Relaxed surfaces of PtSbBi (P213)

Miller indices refer to the conventional cell with roughly a = 6.6 Å. A slab's termination, or an adsorbate's site, needn't be the most stable one. Unless it was free, the lattice is the bulk crystal's, which may come from another functional.

A (100) slab with CO added as an adsorbate (8 Bi, 1 C, 1 O, 8 Pt and 8 Sb atoms), relaxed in r2SCAN with the first 16 atoms held:
26
Lattice="6.6381 0 0 0 6.6381 0 0 0 26.1145" pbc="T T F"
Sb 2.365 2.131 6.149
Bi 1.02 5.445 6.069
Pt 3.35 6.523 7.059
Pt 0.147 3.086 7.23
Sb 5.832 0.645 7.553
Bi 4.189 3.987 7.593
Sb 0.891 4.441 9.344
Bi 2.424 1.113 9.353
Pt 6.553 0.135 10.103
Pt 3.284 3.598 10.226
Bi 5.817 2.696 10.951
Sb 4.146 6.021 10.966
Sb 2.492 2.702 12.649
Bi 0.821 6.015 12.664
Pt 3.354 0.279 13.389
Pt 0.085 3.454 13.512
Sb 5.759 1.121 14.24
Bi 4.168 4.365 14.342
Bi 2.489 0.857 15.983
Sb 0.777 4.201 16.016
Pt 6.511 0.015 16.45
Pt 3.277 3.471 16.828
Bi 5.765 2.383 17.637
Sb 4.306 5.858 17.644
C 2.664 3.116 18.587
O 2.316 2.921 19.66

A (100) slab (8 Bi, 8 Pt and 8 Sb atoms), relaxed in r2SCAN with the first 16 atoms held:
24
Lattice="6.6381 0 0 0 6.6381 0 0 0 26.1145" pbc="T T F"
Sb 2.365 2.131 6.149
Bi 1.02 5.445 6.069
Pt 3.35 6.523 7.059
Pt 0.147 3.086 7.23
Sb 5.832 0.645 7.553
Bi 4.189 3.987 7.593
Sb 0.891 4.441 9.344
Bi 2.424 1.113 9.353
Pt 6.553 0.135 10.103
Pt 3.284 3.598 10.226
Bi 5.817 2.696 10.951
Sb 4.146 6.021 10.966
Sb 2.492 2.702 12.649
Bi 0.821 6.015 12.664
Pt 3.354 0.279 13.389
Pt 0.085 3.454 13.512
Sb 5.745 1.121 14.274
Bi 4.218 4.432 14.266
Bi 2.454 0.672 16.023
Sb 0.816 3.969 16.059
Pt 6.503 6.408 16.385
Pt 3.296 3.206 16.556
Bi 5.629 2.126 17.541
Sb 4.283 5.452 17.463
